Relaxed structures from a DFT study of a free-standing (111) film of 5 cation layers cut from cubic P-43m HfO2; with 2 × (O replaced by NH) on each face per 44 Å² cell

They can include metastable forms, forms that only their symmetry keeps from distorting, and reference structures, such as a clean host or a free molecule. Many lattices were held, and may come from another functional. Learned potentials proposed many of the starting structures, and made any amorphous part.

A film (4 H, 20 Hf, 4 N and 36 O atoms), relaxed in r2SCAN+rVV10:
64
Lattice="7.1603 0 0 3.5802 6.201 0 0 0 29.8" pbc="T T F"
H 1.508 1.169 6.989
H 3.321 4.302 6.986
N 1.591 1.139 8.007
N 3.387 4.245 8.004
O 5.37 1.03 8.356
O 7.149 4.134 8.369
Hf 7.063 2.117 9.032
Hf 8.854 5.219 9.035
Hf 3.469 2.127 9.058
Hf 5.268 5.221 9.074
O 3.328 0.152 9.709
O 5.104 3.237 9.716
O 1.85 3.067 9.895
O 3.625 6.166 9.901
O 6.966 2.197 11.085
O 8.734 5.266 11.09
O 5.458 5.115 11.324
O 3.643 2.022 11.353
Hf 3.527 0.031 11.936
Hf 5.312 3.123 11.939
Hf 7.106 0.026 11.961
Hf 8.899 3.124 11.972
O 1.574 1.134 12.577
O 3.386 4.259 12.564
O 5.488 0.97 12.793
O 7.251 4.071 12.818
O 3.431 0.14 14.019
O 5.167 3.159 14.029
O 1.952 3.008 14.259
O 3.691 6.126 14.31
Hf 1.779 1.026 14.891
Hf 5.354 1.037 14.891
Hf 3.574 4.139 14.894
Hf 7.15 4.134 14.877
O 7.025 2.175 15.487
O 8.774 5.228 15.507
O 5.546 5.077 15.706
O 3.708 1.978 15.781
O 1.625 1.025 16.98
O 3.511 4.274 16.969
O 5.584 0.915 17.153
O 7.279 4.046 17.251
Hf 3.614 2.036 17.838
Hf 7.19 2.048 17.811
Hf 8.971 5.143 17.817
Hf 5.384 5.156 17.826
O 3.525 0.087 18.439
O 5.248 3.101 18.483
O 1.987 3.002 18.593
O 3.707 6.106 18.74
O 7.175 2.201 19.878
O 8.806 5.09 19.892
O 5.634 5.033 19.968
O 3.673 1.972 20.128
Hf 1.847 3.08 20.7
Hf 5.441 3.068 20.679
Hf 7.211 6.146 20.715
Hf 3.597 6.16 20.78
O 3.594 4.183 21.416
O 5.538 0.941 21.505
N 1.741 0.978 21.657
N 7.247 4.058 21.794
H 1.675 1.016 22.677
H 7.267 4.008 22.814

A film (4 H, 20 Hf, 4 N and 36 O atoms), relaxed in r2SCAN+rVV10:
64
Lattice="7.1603 0 0 3.5802 6.201 0 0 0 30.1" pbc="T T F"
H 4.094 5.887 6.996
H 3.767 4.309 7.11
N 3.87 5.154 7.665
O 6.796 3.965 8.203
O 1.966 1.053 8.367
O 5.649 1.343 8.435
Hf 7.508 2.274 8.965
O 2.229 3.434 9.024
Hf 3.727 1.911 9.232
Hf 5.631 5.271 9.188
Hf 9.358 5.467 9.172
N 7.485 6.118 9.768
O 0.199 0.162 10.073
O 4.887 3.454 10.083
O 7.474 2.816 10.911
O 3.13 1.862 11.263
O 9.168 4.986 11.37
O 5.622 5.402 11.491
Hf 7.501 6.178 11.883
Hf 5.661 3.23 11.965
O 5.661 1.214 12.094
Hf 3.711 6.049 12.124
Hf 1.897 3.104 12.253
O 3.856 4.003 12.767
O 7.26 4.209 13.014
O 1.193 1.296 13.115
O 3.766 0.683 13.912
O 10.159 5.86 14.231
O 5.456 2.853 14.348
O 1.981 3.262 14.421
Hf 3.839 4.054 14.92
Hf 2.024 1.081 14.979
Hf 7.178 3.899 15.063
O 5.555 5.265 15.078
Hf 5.372 0.942 15.177
O 7.347 1.876 15.719
O 3.579 2.111 16.017
O 8.24 5.332 16.091
O 3.665 4.741 16.897
O 6.479 3.715 17.189
O 1.782 0.709 17.303
O 5.465 1.098 17.378
Hf 7.312 1.921 17.874
Hf 3.5 1.762 18.048
Hf 9.083 5.144 17.961
O 1.873 3.123 18.06
Hf 5.29 4.997 18.134
O 7.243 5.93 18.703
O 4.602 3.17 19.045
O 10.651 6.194 19.001
O 7.115 2.575 19.872
O 2.834 1.586 20.15
O 8.857 4.833 20.23
O 5.371 5.148 20.274
Hf 7.217 5.951 20.817
Hf 5.339 3.041 20.955
Hf 3.485 5.855 21.005
Hf 8.738 2.856 21.109
O 5.264 0.983 21.408
O 3.543 3.88 21.74
N 1.073 1.029 22.137
N 7.01 4.056 22.051
H 0.757 1.135 23.104
H 6.842 4.124 23.055

A film (4 H, 20 Hf, 4 N and 36 O atoms), relaxed in r2SCAN+rVV10:
64
Lattice="7.1603 0 0 3.5802 6.201 0 0 0 29.8" pbc="T T F"
H 5.112 1.186 6.998
H 6.903 4.286 6.996
N 5.189 1.141 8.016
N 6.98 4.241 8.014
O 1.801 1.032 8.374
O 3.59 4.13 8.374
Hf 3.498 2.117 9.043
Hf 5.289 5.217 9.045
Hf 7.07 2.123 9.076
Hf 8.859 5.223 9.076
O 6.917 0.144 9.72
O 8.704 3.246 9.724
O 5.441 3.067 9.909
O 7.228 6.162 9.909
O 3.389 2.18 11.094
O 5.178 5.282 11.098
O 7.254 2.015 11.35
O 9.045 5.118 11.35
Hf 7.121 0.026 11.948
Hf 8.912 3.126 11.949
Hf 3.546 0.023 11.976
Hf 5.336 3.123 11.976
O 5.179 1.147 12.579
O 6.971 4.246 12.576
O 1.916 0.967 12.82
O 3.703 4.063 12.82
O 6.999 0.096 14.03
O 8.788 3.198 14.033
O 5.534 3.01 14.301
O 7.323 6.109 14.301
Hf 1.8 1.031 14.893
Hf 5.384 1.029 14.907
Hf 3.589 4.132 14.893
Hf 7.173 4.13 14.907
O 3.44 2.151 15.499
O 5.228 5.253 15.501
O 7.344 1.962 15.769
O 9.136 5.067 15.769
O 5.268 1.097 16.982
O 7.059 4.196 16.98
O 2.003 0.915 17.224
O 3.792 4.014 17.223
Hf 3.637 2.038 17.825
Hf 5.427 5.138 17.824
Hf 7.222 2.035 17.852
Hf 9.012 5.136 17.852
O 7.089 0.044 18.45
O 8.878 3.146 18.452
O 5.584 2.982 18.705
O 7.373 6.08 18.704
O 3.533 2.097 19.891
O 5.323 5.198 19.892
O 7.428 1.915 20.079
O 9.218 5.017 20.079
Hf 1.903 3.039 20.724
Hf 3.694 6.139 20.725
Hf 5.474 3.044 20.757
Hf 7.264 6.145 20.757
O 5.382 1.03 21.427
O 7.173 4.13 21.426
N 1.993 0.92 21.786
N 3.783 4.02 21.786
H 2.071 0.876 22.804
H 3.86 3.974 22.804

A film (4 H, 20 Hf, 4 N and 36 O atoms), relaxed in r2SCAN+rVV10:
64
Lattice="7.1603 0 0 3.5802 6.201 0 0 0 30.1" pbc="T T F"
H 6.562 0.808 6.976
H 7.092 4.398 7.177
N 6.209 0.937 7.926
O 3.72 4.178 8.231
N 7.231 4.372 8.191
O 1.924 1.076 8.741
Hf 9.144 5.418 8.99
Hf 7.264 2.353 9.102
Hf 5.324 5.192 9.165
Hf 3.493 2.352 9.331
O 5.385 3.095 9.81
O 8.993 3.447 9.915
O 4.402 0.519 9.979
O 3.627 5.734 10.275
O 6.183 5.084 11.012
O 7.237 2.083 11.138
O 3.494 2.355 11.412
Hf 5.462 3.272 11.973
Hf 3.667 0.305 12.065
O 8.873 5.152 12.09
Hf 8.805 3.131 12.159
Hf 7.005 0.163 12.252
O 1.708 0.97 12.728
O 5.364 1.375 12.824
O 4.293 4.569 12.923
O 7.069 3.538 13.224
O 2.509 2.944 14.023
O 7.162 6.165 14.099
O 6.98 0.205 14.402
Hf 1.795 1.135 14.939
Hf 5.138 0.995 15.14
O 5.19 3.012 15.054
Hf 3.569 4.378 15.053
Hf 6.905 4.225 15.203
O 8.764 5.017 15.696
O 5.288 5.427 15.773
O 7.752 2.419 15.888
O 3.397 1.39 16.207
O 5.972 0.781 17.004
O 3.484 4.069 17.102
O 6.89 4.276 17.353
Hf 8.849 5.174 17.866
O 1.504 0.863 18.028
Hf 7.035 2.23 17.995
Hf 3.245 2.101 18.236
Hf 5.084 5.048 18.155
O 5.123 2.877 18.627
O 8.738 3.293 18.749
O 4.037 0.215 18.857
O 3.271 5.46 19.208
O 6.965 1.915 20.046
O 5.859 4.825 20.036
N 3.261 2.161 20.351
Hf 3.438 0.167 20.887
Hf 8.547 2.811 20.947
Hf 5.115 3.008 20.932
O 8.516 4.844 21.096
Hf 10.397 6.004 21.155
O 1.516 0.734 21.684
O 5.198 1.024 21.753
O 3.95 4.313 21.917
N 6.875 3.124 22.455
H 6.98 3.969 23.009
H 6.651 2.392 23.124
